Relaxed structures from a DFT study of PH3 adsorbed on bare rutile SnO2(110)

They can include metastable forms and reference structures, such as a clean host or a free molecule. Learned potentials proposed many of the starting structures, and made any amorphous part.

A slab (H3O96PSn48), relaxed in r2SCAN+rVV10 with the first 72 atoms held:
148
Lattice="11.7086 0 0 4.0184 10.9974 0 0 0 30" pbc="T T F"
O 7.163 0.916 5
O 9.784 2.749 5
O 12.405 4.582 5
O 3.318 6.415 5
O 5.939 8.248 5
O 8.56 10.081 5
Sn 5.852 0 6.164
Sn 8.473 1.833 6.164
Sn 11.095 3.666 6.164
Sn 13.716 5.498 6.164
Sn 4.628 7.331 6.164
Sn 7.25 9.164 6.164
O 9.682 0.104 6.285
O 4.644 1.728 6.286
O 12.303 1.937 6.285
O 7.265 3.561 6.286
O 3.216 3.77 6.285
O 9.886 5.394 6.286
O 5.837 5.603 6.285
O 12.507 7.226 6.286
O 8.458 7.436 6.285
O 3.42 9.059 6.286
O 11.079 9.269 6.285
O 6.041 10.892 6.286
Sn 11.706 0 6.57
Sn 2.619 1.833 6.57
Sn 5.24 3.666 6.57
Sn 7.861 5.498 6.57
Sn 10.482 7.331 6.57
Sn 13.104 9.164 6.57
O 7.163 0.916 7.616
O 9.784 2.749 7.616
O 12.405 4.582 7.616
O 3.318 6.415 7.616
O 5.939 8.248 7.616
O 8.56 10.08 7.616
O 11.706 0 8.556
O 2.619 1.833 8.556
O 5.24 3.666 8.556
O 7.861 5.499 8.556
O 10.482 7.332 8.556
O 13.103 9.165 8.556
Sn 7.163 0.916 9.634
Sn 9.784 2.749 9.634
Sn 12.405 4.582 9.634
Sn 3.317 6.415 9.634
Sn 5.939 8.248 9.634
Sn 8.56 10.081 9.634
O 9.226 0.756 9.745
O 5.099 1.077 9.744
O 11.848 2.589 9.745
O 7.72 2.91 9.744
O 2.76 4.421 9.745
O 10.341 4.743 9.744
O 5.381 6.254 9.745
O 12.962 6.576 9.744
O 8.002 8.087 9.745
O 3.875 8.409 9.744
O 10.623 9.92 9.745
O 6.496 10.242 9.744
Sn 1.308 0.916 9.898
Sn 3.929 2.749 9.898
Sn 6.551 4.582 9.898
Sn 9.172 6.415 9.898
Sn 11.793 8.248 9.898
Sn 14.414 10.081 9.898
O 11.706 0 11.166
O 2.619 1.833 11.166
O 5.24 3.666 11.166
O 7.861 5.498 11.166
O 10.482 7.331 11.166
O 13.104 9.164 11.166
O 7.175 0.903 11.731
O 9.797 2.73 11.73
O 12.415 4.565 11.73
O 3.308 6.432 11.731
O 5.924 8.268 11.73
O 8.546 10.098 11.73
Sn 5.854 0 13
Sn 8.47 1.833 12.997
Sn 11.095 3.667 12.994
Sn 13.716 5.501 13
Sn 4.627 7.329 12.997
Sn 7.25 9.165 12.994
O 4.695 1.679 13.149
O 3.186 3.836 13.149
O 9.649 0.153 13.21
Sn 2.639 1.847 13.207
O 12.269 1.981 13.225
O 7.306 3.506 13.166
O 9.924 5.335 13.164
O 5.798 5.662 13.166
O 12.536 7.164 13.153
O 8.415 7.492 13.163
O 3.454 9.013 13.211
Sn 13.086 9.153 13.217
O 11.03 9.319 13.152
O 6.07 10.847 13.225
Sn 15.721 10.995 13.236
Sn 5.247 3.671 13.265
Sn 7.861 5.499 13.258
Sn 10.475 7.326 13.262
O 9.789 2.741 14.342
O 5.933 8.256 14.342
O 7.172 0.906 14.361
O 12.41 4.572 14.352
O 3.312 6.428 14.361
O 8.553 10.089 14.352
O 2.709 1.897 15.235
O 13.034 9.117 15.245
O 5.247 3.671 15.306
O 7.86 5.499 15.294
O 10.467 7.322 15.301
O 15.707 10.986 15.379
Sn 9.772 2.767 16.321
Sn 12.406 4.587 16.339
Sn 5.951 8.231 16.321
Sn 8.564 10.081 16.338
Sn 7.163 0.911 16.352
Sn 3.313 6.418 16.352
Sn 1.41 0.988 16.478
O 11.816 2.6 16.639
O 7.76 2.841 16.646
O 5.331 6.316 16.647
O 12.996 6.53 16.647
O 10.592 9.968 16.648
Sn 14.298 10 16.561
O 6.496 10.209 16.637
O 9.243 0.796 16.686
O 5.125 1.025 16.666
O 2.72 4.464 16.667
Sn 6.554 4.585 16.748
O 10.39 4.679 16.658
O 7.959 8.156 16.66
O 3.919 8.411 16.685
Sn 3.966 2.775 16.778
Sn 9.159 6.406 16.75
Sn 11.747 8.216 16.767
O 2.562 1.792 17.886
O 7.856 5.494 17.929
O 13.118 9.174 17.898
O 5.256 3.676 17.958
O 10.458 7.314 17.951
O 0.168 0.118 18.132
P 0.668 0.468 19.533
H 1.954 0.003 19.822
H 0.674 1.836 19.821
H 15.547 10.873 20.481

A slab (H3O96PSn48), relaxed in r2SCAN+rVV10 with the first 72 atoms held:
148
Lattice="11.7086 0 0 4.0184 10.9974 0 0 0 30" pbc="T T F"
O 7.163 0.916 5
O 9.784 2.749 5
O 12.405 4.582 5
O 3.318 6.415 5
O 5.939 8.248 5
O 8.56 10.081 5
Sn 5.852 0 6.164
Sn 8.473 1.833 6.164
Sn 11.095 3.666 6.164
Sn 13.716 5.498 6.164
Sn 4.628 7.331 6.164
Sn 7.25 9.164 6.164
O 9.682 0.104 6.285
O 4.644 1.728 6.286
O 12.303 1.937 6.285
O 7.265 3.561 6.286
O 3.216 3.77 6.285
O 9.886 5.394 6.286
O 5.837 5.603 6.285
O 12.507 7.226 6.286
O 8.458 7.436 6.285
O 3.42 9.059 6.286
O 11.079 9.269 6.285
O 6.041 10.892 6.286
Sn 11.706 0 6.57
Sn 2.619 1.833 6.57
Sn 5.24 3.666 6.57
Sn 7.861 5.498 6.57
Sn 10.482 7.331 6.57
Sn 13.104 9.164 6.57
O 7.163 0.916 7.616
O 9.784 2.749 7.616
O 12.405 4.582 7.616
O 3.318 6.415 7.616
O 5.939 8.248 7.616
O 8.56 10.08 7.616
O 11.706 0 8.556
O 2.619 1.833 8.556
O 5.24 3.666 8.556
O 7.861 5.499 8.556
O 10.482 7.332 8.556
O 13.103 9.165 8.556
Sn 7.163 0.916 9.634
Sn 9.784 2.749 9.634
Sn 12.405 4.582 9.634
Sn 3.317 6.415 9.634
Sn 5.939 8.248 9.634
Sn 8.56 10.081 9.634
O 9.226 0.756 9.745
O 5.099 1.077 9.744
O 11.848 2.589 9.745
O 7.72 2.91 9.744
O 2.76 4.421 9.745
O 10.341 4.743 9.744
O 5.381 6.254 9.745
O 12.962 6.576 9.744
O 8.002 8.087 9.745
O 3.875 8.409 9.744
O 10.623 9.92 9.745
O 6.496 10.242 9.744
Sn 1.308 0.916 9.898
Sn 3.929 2.749 9.898
Sn 6.551 4.582 9.898
Sn 9.172 6.415 9.898
Sn 11.793 8.248 9.898
Sn 14.414 10.081 9.898
O 11.706 0 11.166
O 2.619 1.833 11.166
O 5.24 3.666 11.166
O 7.861 5.498 11.166
O 10.482 7.331 11.166
O 13.104 9.164 11.166
O 7.172 0.903 11.731
O 9.795 2.734 11.729
O 12.413 4.57 11.73
O 3.305 6.435 11.731
O 5.924 8.269 11.73
O 8.546 10.098 11.731
Sn 5.85 0.001 13.003
Sn 8.469 1.833 12.992
Sn 11.095 3.67 12.993
Sn 13.715 5.5 13.001
Sn 4.626 7.332 12.995
Sn 7.25 9.166 12.996
O 3.184 3.835 13.148
O 11.027 9.32 13.146
Sn 11.706 0.003 13.237
O 9.65 0.154 13.213
O 4.693 1.68 13.157
Sn 2.635 1.847 13.215
O 12.267 1.986 13.208
O 7.306 3.506 13.169
O 9.923 5.336 13.169
O 5.797 5.664 13.161
O 12.535 7.164 13.155
O 8.415 7.493 13.162
O 3.452 9.017 13.222
Sn 13.083 9.154 13.209
O 6.071 10.846 13.215
Sn 5.245 3.674 13.263
Sn 7.859 5.501 13.257
Sn 10.473 7.328 13.264
O 9.792 2.736 14.339
O 5.934 8.255 14.342
O 7.178 0.903 14.359
O 12.411 4.567 14.359
O 3.313 6.425 14.355
O 8.55 10.089 14.358
O 2.682 1.895 15.242
O 13.011 9.124 15.236
O 5.244 3.685 15.302
O 7.856 5.506 15.293
O 10.466 7.334 15.304
O 11.702 0.017 15.375
Sn 7.159 0.914 16.349
Sn 9.763 2.781 16.312
Sn 12.408 4.586 16.35
Sn 3.313 6.418 16.343
Sn 5.946 8.237 16.322
Sn 8.554 10.091 16.348
Sn 1.414 0.998 16.545
Sn 14.308 10.005 16.509
O 5.125 1.033 16.646
O 7.755 2.846 16.64
O 10.389 4.691 16.64
O 3.906 8.406 16.635
O 9.239 0.805 16.715
O 11.796 2.596 16.702
O 2.723 4.474 16.658
Sn 6.555 4.595 16.748
O 5.329 6.325 16.662
Sn 9.16 6.418 16.748
O 12.998 6.54 16.651
O 7.955 8.162 16.658
O 10.587 9.974 16.666
O 6.479 10.21 16.654
Sn 3.968 2.784 16.771
Sn 11.748 8.225 16.773
O 2.587 1.826 17.893
O 7.867 5.493 17.927
O 13.132 9.205 17.887
O 5.263 3.681 17.953
O 10.462 7.318 17.956
O 15.697 10.962 18.095
P 11.08 0.406 19.428
H 10.736 1.768 19.469
H 13.936 10.672 19.718
H 0.274 0.231 20.486

A slab (H3O96PSn48), relaxed in r2SCAN+rVV10 with the first 72 atoms held:
148
Lattice="11.7086 0 0 4.0184 10.9974 0 0 0 30" pbc="T T F"
O 7.163 0.916 5
O 9.784 2.749 5
O 12.405 4.582 5
O 3.318 6.415 5
O 5.939 8.248 5
O 8.56 10.081 5
Sn 5.852 0 6.164
Sn 8.473 1.833 6.164
Sn 11.095 3.666 6.164
Sn 13.716 5.498 6.164
Sn 4.628 7.331 6.164
Sn 7.25 9.164 6.164
O 9.682 0.104 6.285
O 4.644 1.728 6.286
O 12.303 1.937 6.285
O 7.265 3.561 6.286
O 3.216 3.77 6.285
O 9.886 5.394 6.286
O 5.837 5.603 6.285
O 12.507 7.226 6.286
O 8.458 7.436 6.285
O 3.42 9.059 6.286
O 11.079 9.269 6.285
O 6.041 10.892 6.286
Sn 11.706 0 6.57
Sn 2.619 1.833 6.57
Sn 5.24 3.666 6.57
Sn 7.861 5.498 6.57
Sn 10.482 7.331 6.57
Sn 13.104 9.164 6.57
O 7.163 0.916 7.616
O 9.784 2.749 7.616
O 12.405 4.582 7.616
O 3.318 6.415 7.616
O 5.939 8.248 7.616
O 8.56 10.08 7.616
O 11.706 0 8.556
O 2.619 1.833 8.556
O 5.24 3.666 8.556
O 7.861 5.499 8.556
O 10.482 7.332 8.556
O 13.103 9.165 8.556
Sn 7.163 0.916 9.634
Sn 9.784 2.749 9.634
Sn 12.405 4.582 9.634
Sn 3.317 6.415 9.634
Sn 5.939 8.248 9.634
Sn 8.56 10.081 9.634
O 9.226 0.756 9.745
O 5.099 1.077 9.744
O 11.848 2.589 9.745
O 7.72 2.91 9.744
O 2.76 4.421 9.745
O 10.341 4.743 9.744
O 5.381 6.254 9.745
O 12.962 6.576 9.744
O 8.002 8.087 9.745
O 3.875 8.409 9.744
O 10.623 9.92 9.745
O 6.496 10.242 9.744
Sn 1.308 0.916 9.898
Sn 3.929 2.749 9.898
Sn 6.551 4.582 9.898
Sn 9.172 6.415 9.898
Sn 11.793 8.248 9.898
Sn 14.414 10.081 9.898
O 11.706 0 11.166
O 2.619 1.833 11.166
O 5.24 3.666 11.166
O 7.861 5.498 11.166
O 10.482 7.331 11.166
O 13.104 9.164 11.166
O 7.153 0.93 11.731
O 9.797 2.733 11.731
O 12.419 4.562 11.73
O 3.329 6.396 11.731
O 5.93 8.261 11.731
O 8.548 10.097 11.729
Sn 5.856 0 12.992
Sn 8.474 1.832 13.003
Sn 11.093 3.664 12.996
Sn 2.008 5.499 12.996
Sn 4.628 7.331 13.002
Sn 7.247 9.161 12.993
O 7.316 3.511 13.146
O 3.45 8.996 13.148
O 9.632 0.153 13.157
O 4.675 1.679 13.213
Sn 2.619 1.83 13.238
O 12.272 1.985 13.215
Sn 5.26 3.677 13.209
O 3.183 3.814 13.222
O 9.928 5.337 13.162
O 5.808 5.667 13.155
O 12.546 7.167 13.161
O 8.42 7.495 13.169
O 11.037 9.324 13.169
O 6.076 10.845 13.209
Sn 15.708 10.984 13.215
Sn 7.87 5.502 13.264
Sn 10.484 7.329 13.258
Sn 13.098 9.157 13.263
O 12.409 4.576 14.343
O 8.551 10.095 14.339
O 7.147 0.93 14.359
O 9.793 2.741 14.358
O 3.321 6.406 14.355
O 5.932 8.264 14.359
O 5.332 3.707 15.236
O 15.66 10.936 15.242
O 7.877 5.497 15.304
O 10.486 7.325 15.294
O 13.099 9.146 15.303
O 2.621 1.818 15.375
Sn 7.165 0.919 16.349
Sn 9.789 2.74 16.349
Sn 12.396 4.594 16.323
Sn 3.321 6.413 16.344
Sn 8.58 10.049 16.313
Sn 5.934 8.245 16.35
Sn 1.202 0.835 16.545
Sn 4.036 2.827 16.509
O 9.2 0.8 16.648
O 2.728 4.425 16.636
O 7.953 8.14 16.641
O 10.588 9.985 16.64
O 5.085 1.029 16.716
O 11.864 2.621 16.655
O 7.756 2.857 16.666
O 10.387 4.669 16.659
O 5.345 6.291 16.652
Sn 9.182 6.413 16.749
O 13.014 6.506 16.662
Sn 11.788 8.236 16.748
O 3.912 8.357 16.659
O 6.547 10.235 16.703
Sn 6.595 4.606 16.774
Sn 14.375 10.047 16.772
O 0.029 0.007 17.894
O 5.21 3.626 17.887
O 10.475 7.339 17.928
O 7.881 5.513 17.956
O 13.08 9.15 17.953
O 2.649 1.866 18.095
P 3.248 1.417 19.425
H 3.574 0.052 19.466
H 4.42 2.134 19.712
H 2.353 1.605 20.487
